Relaxed structures: P-3m1 Ge2As2Te5(0001) on R-3c Al2O3(0001)

4 cells of Ge2As2Te5(0001) on 3 of Al2O3(0001), with [1-210] along [10-10]; the film is strained by +0.0% and +0.0% in the plane and +0.2% along its normal. The learned potential PET-MAD placed the film on the substrate, for up to three pairs of terminations. DFT then relaxed up to 6 Å on each side of the interface, with the rest of the substrate held and the rest of the film rigid, and the same atoms of each slab alone.

The interface (48 Al, 16 As, 16 Ge, 72 O and 40 Te atoms), relaxed in r2SCAN+rVV10:
192
Lattice="0 8.2256 0 -7.1236 -4.1128 0 0 0 64" pbc="T T F"
Al -2.374 -1.37 7.472
Al -4.748 2.742 7.472
Al 0.001 2.742 7.472
O -6.32 -2.845 7.665
O -4.053 -1.332 7.664
O -6.249 0.062 7.665
O -1.5 0.062 7.665
O -3.945 1.268 7.665
O -6.427 2.781 7.664
O -1.678 2.781 7.664
O -3.874 4.175 7.665
O -1.571 5.381 7.665
Al -2.374 1.37 8.547
Al -4.749 5.483 8.547
Al 0 5.483 8.547
Al -4.749 0 8.811
Al 0 0 8.811
Al -2.374 4.112 8.811
O -5.489 -1.463 9.811
O -3.112 0.089 9.812
O -5.646 1.371 9.812
O -0.896 1.371 9.812
O -3.115 2.649 9.811
O -5.486 4.202 9.812
O -0.737 4.202 9.812
O -3.271 5.484 9.812
O -0.74 6.762 9.811
Al -4.749 2.741 10.686
Al 0 2.741 10.686
Al -2.374 6.854 10.686
Al -4.749 -2.742 11.143
Al -2.375 1.371 11.143
Al 0 5.484 11.143
O -6.396 -2.631 11.989
O -3.829 -1.371 11.989
O -6.396 -0.111 11.989
O -1.647 -0.111 11.989
O -4.022 1.482 11.989
O -6.203 2.742 11.989
O -1.454 2.742 11.989
O -4.022 4.001 11.989
O -1.647 5.595 11.989
Al -4.749 0 12.827
Al 0 0 12.827
Al -2.374 4.113 12.827
Al -2.374 -1.371 13.309
Al -4.749 2.742 13.309
Al 0 2.742 13.309
O -5.476 -1.259 14.147
O -3.295 0 14.147
O -5.476 1.26 14.147
O -0.727 1.259 14.147
O -3.102 2.853 14.147
O -5.669 4.113 14.147
O -0.92 4.113 14.147
O -3.102 5.372 14.147
O -0.727 6.966 14.147
Al -4.749 -2.742 14.985
Al -2.374 1.371 14.985
Al 0 5.484 14.985
Al -4.749 0 15.468
Al 0 0 15.468
Al -2.374 4.113 15.468
O -6.203 -2.742 16.306
O -4.022 -1.482 16.306
O -6.396 0.111 16.306
O -1.647 0.111 16.306
O -3.829 1.371 16.306
O -6.396 2.63 16.306
O -1.647 2.631 16.306
O -4.022 4.224 16.306
O -1.454 5.484 16.306
Al -2.374 -1.371 17.144
Al -4.749 2.742 17.144
Al 0 2.742 17.144
Al -4.749 -2.742 17.627
Al -2.374 1.371 17.627
Al 0 5.484 17.627
O -5.669 -1.371 18.465
O -3.102 -0.111 18.465
O -5.476 1.482 18.465
O -0.727 1.482 18.465
O -3.295 2.742 18.465
O -5.476 4.001 18.465
O -0.727 4.001 18.465
O -3.102 5.595 18.465
O -0.92 6.855 18.465
Al -7.122 -4.111 19.305
Al -4.748 -0.002 19.305
Al -2.377 4.113 19.306
Al -4.751 2.738 19.776
Al -0.002 2.745 19.776
Al -2.37 6.854 19.775
O -6.39 -2.838 20.628
O -4.011 -1.272 20.629
O -6.224 0.008 20.642
O -6.392 2.833 20.643
O -3.846 4.11 20.629
O -1.63 5.385 20.642
O -1.477 0.003 20.654
O -4.007 1.277 20.653
O -1.638 2.833 20.655
Al -4.749 -2.742 21.604
Al -7.123 1.371 21.644
Al -2.374 1.371 21.653
Al -4.741 0.004 21.897
Al -0.007 0.005 21.898
Al -2.375 4.104 21.898
O -5.439 -1.415 22.755
O -3.176 0.089 22.812
O -5.615 1.306 22.805
O -0.866 1.317 22.814
O -3.083 2.705 22.813
O -5.553 4.223 22.755
O -0.809 4.209 22.804
O -3.256 5.418 22.755
O -0.696 6.822 22.805
Al -7.106 -1.366 23.082
Al -4.763 2.754 23.078
Al -2.377 6.836 23.075
Te -6.078 -0.772 25.746
Te -5.773 3.35 25.767
Te -2.366 5.637 25.76
Te -2.382 1.372 25.879
As -4.731 -2.714 27.064
As -1.418 -0.671 27.447
As -4.602 1.64 27.483
As -1.01 3.265 27.469
Te -7.112 -2.703 29.243
Te -3.52 -0.728 29.237
Te -3.59 3.431 29.262
Te 0 5.475 29.3
Ge -5.914 -0.661 30.975
Ge -2.353 1.396 30.975
Ge -5.914 3.452 30.975
Ge -2.353 5.508 30.975
Te -4.728 -2.716 32.751
Te -1.166 -0.66 32.751
Te -4.728 1.396 32.751
Te -1.166 3.453 32.751
Ge -7.101 -2.719 34.53
Ge -3.539 -0.663 34.53
Ge -7.101 1.394 34.53
Ge -3.539 3.45 34.53
Te -5.915 -0.661 36.236
Te -2.353 1.395 36.236
Te -5.915 3.452 36.236
Te -2.353 5.508 36.236
As -4.724 -2.721 38.103
As -1.162 -0.664 38.103
As -4.724 1.392 38.103
As -1.162 3.449 38.103
Te -7.101 -2.718 39.635
Te -3.539 -0.661 39.635
Te -7.101 1.395 39.635
Te -3.539 3.451 39.635
Te -5.912 -0.661 42.789
Te -2.35 1.395 42.789
Te -5.912 3.452 42.789
Te -2.35 5.508 42.789
As -4.729 -2.72 44.325
As -1.167 -0.664 44.325
As -4.729 1.393 44.325
As -1.167 3.449 44.325
Te -7.102 -2.716 46.196
Te -3.54 -0.66 46.196
Te -7.102 1.397 46.196
Te -3.54 3.453 46.196
Ge -5.914 -0.661 47.903
Ge -2.353 1.396 47.903
Ge -5.914 3.452 47.903
Ge -2.353 5.508 47.903
Te -4.728 -2.716 49.678
Te -1.166 -0.66 49.678
Te -4.728 1.396 49.678
Te -1.166 3.453 49.678
Ge -7.101 -2.719 51.457
Ge -3.539 -0.663 51.457
Ge -7.101 1.394 51.457
Ge -3.539 3.45 51.457
Te -5.915 -0.656 53.156
Te -2.353 1.4 53.156
Te -5.915 3.457 53.156
Te -2.353 5.513 53.156
As -4.725 -2.721 54.98
As -1.163 -0.665 54.98
As -4.725 1.392 54.98
As -1.163 3.448 54.98
Te -7.103 -2.715 56.542
Te -3.541 -0.659 56.542
Te -7.103 1.398 56.542
Te -3.541 3.454 56.542

The strained slab of P-3m1 Ge2As2Te5(0001) alone (16 As, 16 Ge and 40 Te atoms), relaxed in r2SCAN+rVV10:
72
Lattice="0 8.2256 0 -7.1236 -4.1128 0 0 0 44.8" pbc="T T F"
Te -5.946 -0.724 7.047
Te -2.384 1.332 7.047
Te -5.946 3.389 7.047
Te -2.384 5.445 7.047
As -4.696 -2.678 8.583
As -1.135 -0.621 8.583
As -4.696 1.435 8.583
As -1.135 3.492 8.583
Te -3.577 -0.733 10.436
Te -0.015 1.324 10.436
Te -3.577 3.38 10.436
Te -0.015 5.437 10.436
Ge -5.922 -0.684 12.159
Ge -2.36 1.372 12.159
Ge -5.922 3.429 12.159
Ge -2.36 5.485 12.159
Te -4.735 1.373 13.935
Te -1.174 3.43 13.935
Te -4.735 5.486 13.935
Te -1.174 7.543 13.935
Ge -7.109 -2.742 15.714
Ge -3.547 -0.686 15.714
Ge -7.109 1.371 15.714
Ge -3.547 3.427 15.714
Te -5.922 -0.684 17.42
Te -2.361 1.372 17.42
Te -5.922 3.429 17.42
Te -2.361 5.485 17.42
As -4.732 1.369 19.287
As -1.17 3.425 19.287
As -4.732 5.482 19.287
As -1.17 7.538 19.287
Te -7.109 -2.741 20.818
Te -3.547 -0.684 20.818
Te -7.109 1.372 20.818
Te -3.547 3.428 20.818
Te -5.92 -0.684 23.973
Te -2.358 1.372 23.973
Te -5.92 3.428 23.973
Te -2.358 5.485 23.973
As -4.736 1.37 25.509
As -1.174 3.426 25.509
As -4.736 5.482 25.509
As -1.174 7.539 25.509
Te -7.109 -2.739 27.38
Te -3.548 -0.683 27.38
Te -7.109 1.373 27.38
Te -3.548 3.43 27.38
Ge -5.922 -0.684 29.087
Ge -2.36 1.372 29.087
Ge -5.922 3.429 29.087
Ge -2.36 5.485 29.087
Te -4.735 1.373 30.862
Te -1.174 3.43 30.862
Te -4.735 5.486 30.862
Te -1.174 7.543 30.862
Ge -7.109 -2.742 32.641
Ge -3.547 -0.686 32.641
Ge -7.109 1.371 32.641
Ge -3.547 3.427 32.641
Te -5.922 -0.679 34.339
Te -2.361 1.377 34.339
Te -5.922 3.434 34.339
Te -2.361 5.49 34.339
As -4.733 1.369 36.163
As -1.171 3.425 36.163
As -4.733 5.481 36.163
As -1.171 7.538 36.163
Te -7.11 -2.738 37.726
Te -3.549 -0.682 37.726
Te -7.11 1.375 37.726
Te -3.549 3.431 37.726
